Relaxed structures: Fm-3m BaO(100) on I-42d ZnGeAs2(110)

6 cells of BaO(100) on 2 of ZnGeAs2(110), with [011] along [1-10]; the film is strained by +2.5% and −4.6% in the plane and +0.8% along its normal. The learned potential PET-MAD placed the film on the substrate, for up to three pairs of terminations. DFT then relaxed up to 6 Å on each side of the interface, with the rest of the substrate held and the rest of the film rigid, and the same atoms of each slab alone.

The interface (48 As, 42 Ba, 24 Ge, 42 O and 24 Zn atoms), relaxed in r2SCAN+rVV10:
180
Lattice="4.6568 6.5018 0 -9.0777 6.5018 0 0 0 56" pbc="T T F"
As -5.522 3.976 6.755
As 1.345 3.976 6.755
As -3.226 7.156 6.989
As 3.641 7.156 6.989
Zn -0.749 3.065 7.528
Zn -2.96 9.567 7.528
Ge -5.356 6.154 7.551
Ge 1.511 6.154 7.551
Zn -4.604 3.311 8.977
Zn 2.263 3.311 8.977
As -2.263 4.05 9.126
Ge -9.039 6.493 9.085
Ge -2.172 6.493 9.085
As -6.753 7.349 9.102
As 0.114 7.349 9.102
As -4.473 10.552 9.126
Ge -1.115 3.236 11.114
As 1.192 4.051 11.089
Zn -5.63 6.501 11.123
Zn 1.238 6.501 11.123
As -3.323 7.297 11.11
As 3.544 7.297 11.11
Ge -3.326 9.738 11.114
As -1.019 10.553 11.089
Zn 0 0 13.108
Ge -4.539 3.251 13.108
Ge 2.328 3.251 13.108
As -2.241 4.062 13.105
Zn -2.21 6.502 13.108
As -6.777 7.317 13.11
As 0.09 7.317 13.11
As -4.452 10.563 13.105
Zn -1.105 3.251 15.107
As -5.672 4.066 15.104
As 1.195 4.066 15.104
Ge -5.644 6.502 15.107
Ge 1.223 6.502 15.107
As -3.347 7.312 15.11
As 3.521 7.312 15.11
Zn -3.316 9.753 15.107
Ge 0 0 17.106
Zn -4.539 3.251 17.106
Zn 2.328 3.251 17.106
As -2.239 4.066 17.109
Ge -2.21 6.502 17.106
As -6.78 7.312 17.104
As 0.087 7.312 17.104
As -4.449 10.568 17.109
As -1.133 0.815 19.103
Ge -1.105 3.251 19.106
As 1.192 4.062 19.108
Zn -5.644 6.502 19.106
Zn 1.223 6.502 19.106
As -3.344 7.317 19.103
Ge -3.316 9.753 19.106
As -1.018 10.563 19.108
Zn 0 0 21.105
Ge -4.539 3.251 21.105
Ge 2.328 3.251 21.105
As -2.241 4.062 21.103
Zn -2.21 6.502 21.105
As -6.777 7.317 21.108
As 0.09 7.317 21.108
As -4.452 10.563 21.103
Zn -1.105 3.251 23.104
As -5.672 4.066 23.102
As 1.195 4.066 23.102
Ge -5.644 6.502 23.104
Ge 1.223 6.502 23.104
As -3.347 7.312 23.107
As 3.521 7.312 23.107
Zn -3.316 9.753 23.104
Zn -4.499 3.241 25.08
As -2.202 4.045 25.122
Ge -2.212 6.483 25.089
Ge 4.635 6.491 25.104
As -6.801 7.314 25.107
As 0.09 7.298 25.122
Zn -6.732 9.759 25.102
As -4.432 10.556 25.111
Ge -1.061 3.236 27.138
As -5.646 4.095 27.099
As -3.377 7.3 27.07
As 3.507 7.292 27.122
Ge -3.28 9.739 27.108
As 1.236 4.082 27.154
Zn 1.166 6.545 27.203
Zn -5.708 6.556 27.151
Zn -8.693 6.306 28.712
Zn -1.88 6.316 28.669
Ge 0.355 9.466 28.729
Ge -6.501 9.457 28.815
As -2.149 3.941 29.217
As -4.302 10.407 29.215
As -6.55 7.17 29.374
As 0.208 7.229 29.381
Ba -1.219 3.277 32.549
Ba -4.256 5.492 32.515
Ba -1.907 8.712 32.496
Ba 1.146 6.535 32.592
Ba -7.263 7.622 32.64
Ba -4.904 10.862 32.609
O -1.57 6.004 32.745
O -3.887 2.791 32.758
O 1.484 3.83 32.753
O 3.804 7.082 32.779
O -4.554 8.175 32.825
O -2.247 11.407 32.794
O -1.202 3.29 35.308
O -4.237 5.454 35.289
Ba -1.571 6.003 35.326
O 1.118 6.534 35.314
O -7.266 7.629 35.343
O -1.892 8.705 35.296
Ba 0.764 9.259 35.332
O -4.941 10.879 35.32
Ba 1.462 3.83 35.363
Ba 3.792 7.085 35.371
Ba -4.563 8.16 35.366
Ba -2.241 11.402 35.358
Ba -1.208 3.29 38.15
O 1.469 3.832 38.15
Ba -4.234 5.458 38.15
O -1.557 5.999 38.15
Ba 1.12 6.541 38.15
O 3.797 7.083 38.15
Ba -7.26 7.625 38.15
O -4.583 8.167 38.15
Ba -1.906 8.709 38.15
O 0.771 9.25 38.15
Ba -4.932 10.876 38.15
O -2.255 11.418 38.15
O -1.208 3.29 40.929
Ba 1.469 3.832 40.929
O -4.234 5.458 40.929
Ba -1.557 5.999 40.929
O 1.12 6.541 40.929
Ba 3.797 7.083 40.929
O -7.26 7.625 40.929
Ba -4.583 8.167 40.929
O -1.906 8.709 40.929
Ba 0.771 9.25 40.929
O -4.932 10.876 40.929
Ba -2.255 11.418 40.929
Ba -1.208 3.29 43.708
O 1.469 3.832 43.708
Ba -4.234 5.458 43.708
O -1.557 5.999 43.708
Ba 1.12 6.541 43.708
O 3.797 7.083 43.708
Ba -7.26 7.625 43.708
O -4.583 8.167 43.708
Ba -1.906 8.709 43.708
O 0.771 9.25 43.708
Ba -4.932 10.876 43.708
O -2.255 11.418 43.708
Ba 1.47 3.834 46.503
Ba -1.556 6.002 46.503
Ba 3.798 7.085 46.503
Ba -4.582 8.169 46.503
Ba 0.772 9.253 46.503
Ba -2.254 11.42 46.503
O -1.219 3.289 46.568
O -4.245 5.457 46.568
O 1.109 6.54 46.568
O -7.271 7.624 46.568
O -1.916 8.708 46.568
O -4.942 10.875 46.568
O 1.467 3.821 49.102
O -1.559 5.989 49.102
O 3.796 7.072 49.102
O -4.585 8.156 49.102
O 0.77 9.24 49.102
O -2.256 11.407 49.102
Ba -1.21 3.289 49.253
Ba -4.236 5.456 49.253
Ba 1.118 6.54 49.253
Ba -7.262 7.623 49.253
Ba -1.908 8.707 49.253
Ba -4.934 10.874 49.253

The strained slab of Fm-3m BaO(100) alone (42 Ba and 42 O atoms), relaxed in r2SCAN+rVV10:
84
Lattice="4.6568 6.5018 0 -9.0777 6.5018 0 0 0 30.24" pbc="T T F"
Ba -1.23 3.273 6.808
Ba -4.252 5.447 6.807
Ba 1.101 6.524 6.808
Ba -7.281 7.61 6.808
Ba -1.921 8.696 6.807
Ba -4.952 10.857 6.808
O 1.456 3.807 6.954
O -1.572 5.975 6.954
O 3.782 7.06 6.955
O -4.598 8.143 6.954
O 0.757 9.225 6.953
O -2.268 11.392 6.954
O -1.229 3.274 9.466
O -4.254 5.442 9.465
O 1.1 6.525 9.465
O -7.28 7.609 9.466
O -1.925 8.693 9.466
O -4.952 10.859 9.465
Ba 1.449 3.816 9.555
Ba -1.575 5.985 9.553
Ba 3.778 7.066 9.555
Ba -4.601 8.152 9.554
Ba 0.753 9.236 9.554
Ba -2.272 11.403 9.554
Ba -1.224 3.274 12.346
O 1.453 3.816 12.346
Ba -4.25 5.441 12.346
O -1.573 5.983 12.346
Ba 1.104 6.525 12.346
O 3.781 7.067 12.346
Ba -7.276 7.609 12.346
O -4.599 8.151 12.346
Ba -1.922 8.692 12.346
O 0.755 9.234 12.346
Ba -4.948 10.86 12.346
O -2.271 11.402 12.346
O -1.224 3.274 15.125
Ba 1.453 3.816 15.125
O -4.25 5.441 15.125
Ba -1.573 5.983 15.125
O 1.104 6.525 15.125
Ba 3.781 7.067 15.125
O -7.276 7.609 15.125
Ba -4.599 8.151 15.125
O -1.922 8.692 15.125
Ba 0.755 9.234 15.125
O -4.948 10.86 15.125
Ba -2.271 11.402 15.125
Ba -1.224 3.274 17.905
O 1.453 3.816 17.905
Ba -4.25 5.441 17.905
O -1.573 5.983 17.905
Ba 1.104 6.525 17.905
O 3.781 7.067 17.905
Ba -7.276 7.609 17.905
O -4.599 8.151 17.905
Ba -1.922 8.692 17.905
O 0.755 9.234 17.905
Ba -4.948 10.86 17.905
O -2.271 11.402 17.905
Ba 1.454 3.818 20.699
Ba -1.572 5.986 20.699
Ba 3.782 7.069 20.699
Ba -4.598 8.153 20.699
Ba 0.756 9.236 20.699
Ba -2.269 11.404 20.699
O -1.235 3.273 20.764
O -4.261 5.441 20.764
O 1.094 6.524 20.764
O -7.287 7.608 20.764
O -1.932 8.691 20.764
O -4.958 10.859 20.764
O 1.451 3.805 23.298
O -1.575 5.973 23.298
O 3.78 7.056 23.298
O -4.601 8.14 23.298
O 0.754 9.224 23.298
O -2.272 11.391 23.298
Ba -1.226 3.273 23.449
Ba -4.252 5.44 23.449
Ba 1.103 6.524 23.449
Ba -7.278 7.607 23.449
Ba -1.923 8.691 23.449
Ba -4.949 10.858 23.449
